Relaxed point defects in Ni2GaGe3 (Pn-3m)

Each is one defect in a periodic cell, named by the atoms that it adds and removes. Nearby atoms may have rearranged, and its site needn't be the most stable one. Unless it was free, the lattice is the bulk crystal's, which may come from another functional.

P in place of one Ni atom (Ga8Ge24Ni15P), relaxed in r2SCAN:
48
Lattice="5.6508 -5.6508 -5.6508 5.6508 5.6508 -5.6508 5.6508 5.6508 5.6508" pbc="T T T"
Ni 8.492 0.003 -8.486
Ge 7.077 -1.391 -7.067
Ge 7.074 1.397 -7.07
Ge 9.888 1.424 -7.043
Ni 5.657 0.003 -5.648
Ni 8.47 2.839 -5.648
Ge 9.886 1.421 -4.255
Ge 4.192 -4.166 -4.167
Ge 4.238 -1.391 -4.228
Ge 7.075 -1.391 -4.23
Ge 4.235 1.397 -4.231
Ga 7.072 1.394 -4.232
Ge 7.138 4.189 -4.167
Ge 9.912 4.236 -4.228
Ge 12.701 4.233 -4.231
Ni 5.655 -2.824 -2.826
Ni 2.819 0.003 -2.813
Ni 8.484 0.002 -2.821
Ni 5.656 2.839 -2.835
Ni 11.307 2.817 -2.812
Ni 8.479 5.653 -2.826
Ge 1.487 1.485 -1.462
Ge 9.826 1.466 -1.479
Ga 4.264 -1.413 -1.414
Ge 7.049 -1.416 -1.417
Ge 4.262 1.424 -1.416
Ge 7.051 1.421 -1.419
Ga 4.24 4.238 -1.39
Ge 7.077 4.235 -1.392
Ga 9.891 4.262 -1.414
Ge 9.888 7.047 -1.417
Ge 7.075 7.072 -1.392
P 0.005 0.003 0.002
Ni 5.656 0.003 0.002
Ni 2.828 2.826 0.001
Ni 8.492 2.817 0.002
Ni 5.657 5.654 0.001
Ni 8.484 8.481 0.002
Ge 4.262 1.421 1.42
Ga 7.047 1.419 1.418
Ge 4.237 4.235 1.395
Ge 7.074 4.233 1.396
Ga 7.072 7.07 1.393
Ga 1.488 1.486 1.485
Ge 9.825 9.823 1.465
Ni 5.655 2.831 2.83
Ga 4.172 4.17 4.169
Ge 7.119 4.173 4.172

P in place of one Ga atom (Ga7Ge24Ni16P), relaxed in r2SCAN:
48
Lattice="5.6508 -5.6508 -5.6508 5.6508 5.6508 -5.6508 5.6508 5.6508 5.6508" pbc="T T T"
Ni 8.477 -0.015 -8.456
Ge 7.068 1.415 -7.062
Ge 9.907 1.408 -7.075
Ge 7.061 -1.423 -7.049
Ni 8.499 2.824 -5.667
Ge 4.256 -1.423 -4.244
Ge 7.069 -1.355 -4.236
Ge 4.243 1.415 -4.236
Ga 7.069 1.415 -4.236
Ge 9.894 1.415 -4.236
Ge 7.069 4.186 -4.236
Ge 12.719 4.241 -4.236
Ge 4.257 4.254 -4.228
Ge 9.88 4.254 -4.244
Ni 5.736 -2.903 -2.903
Ni 8.402 5.733 -2.903
Ni 2.848 -0.015 -2.827
Ni 8.499 0.006 -2.805
Ni 5.638 2.824 -2.806
Ni 11.289 2.846 -2.827
Ga 4.295 -1.461 -1.462
Ga 9.843 4.292 -1.462
Ge 1.426 -1.397 -1.398
Ge 7.076 -1.423 -1.424
Ge 4.23 1.408 -1.398
Ge 7.068 1.415 -1.411
Ge 9.907 1.424 -1.397
Ga 4.193 4.19 -1.36
Ge 7.061 4.254 -1.424
Ge 7.069 7.066 -1.356
Ge 9.881 7.074 -1.423
Ni 5.659 -0.015 -0.016
Ni 8.477 2.846 -0.016
Ni 5.638 5.636 0.005
Ni 11.289 5.657 -0.015
Ni 8.5 8.498 0.005
Ni 0.086 0.084 0.083
Ni 2.752 2.75 0.08
P 1.419 1.416 1.415
Ge 4.298 1.416 1.415
Ga 7.068 1.416 1.415
Ge 9.838 1.416 1.414
Ge 4.23 4.228 1.423
Ge 7.068 4.241 1.415
Ga 7.069 7.067 1.414
Ni 5.659 2.846 2.845
Ge 7.069 7.067 4.185
Ga 4.295 4.293 4.292

P in place of one Ge atom (Ga8Ge23Ni16P), relaxed in r2SCAN:
48
Lattice="5.6508 -5.6508 -5.6508 5.6508 5.6508 -5.6508 5.6508 5.6508 5.6508" pbc="T T T"
Ni 8.496 0.018 -8.47
Ge 7.069 -1.41 -7.061
Ge 7.068 1.415 -7.062
Ge 9.907 1.431 -7.055
Ni 14.061 2.893 -5.713
Ni 11.291 -0.002 -5.634
Ni 8.473 2.817 -5.638
Ge 7.069 -1.41 -4.265
Ge 9.907 4.234 -4.252
Ge 15.532 4.248 -4.251
Ge 4.28 -4.203 -4.204
Ga 7.069 -4.223 -4.224
Ge 4.256 -1.404 -4.221
Ge 9.881 -1.416 -4.221
Ga 7.069 1.404 -4.224
Ge 9.858 1.384 -4.204
Ga 12.719 1.428 -4.248
Ge 7.069 4.241 -4.236
Ge 12.719 4.241 -4.207
Ni 5.728 -2.757 -2.758
Ni 8.411 -0.062 -2.759
Ni 5.641 2.833 -2.838
Ni 11.291 2.814 -2.819
Ni 8.497 5.649 -2.839
Ge 1.418 -1.41 -1.411
Ga 4.206 -1.409 -1.411
P 7.069 -1.409 -1.411
Ge 1.418 1.416 -1.411
Ge 4.256 1.4 -1.417
Ge 7.069 1.445 -1.411
Ge 9.881 1.4 -1.404
Ga 4.243 4.241 -1.411
Ge 7.069 4.241 -1.411
Ga 9.894 4.241 -1.411
Ge 7.069 7.037 -1.411
Ge 9.881 7.081 -1.417
Ni 5.728 -0.062 -0.063
Ni 0.014 0.014 0.013
Ni 2.846 2.813 -0.002
Ni 8.496 2.832 0.017
Ni 11.291 5.668 -0.003
Ge 4.28 1.383 1.382
Ga 7.069 1.404 1.403
Ge 7.068 4.241 1.414
Ge 9.858 7.099 1.382
Ni 5.664 2.817 2.816
Ni 8.472 5.665 2.816
Ga 4.28 4.241 4.24
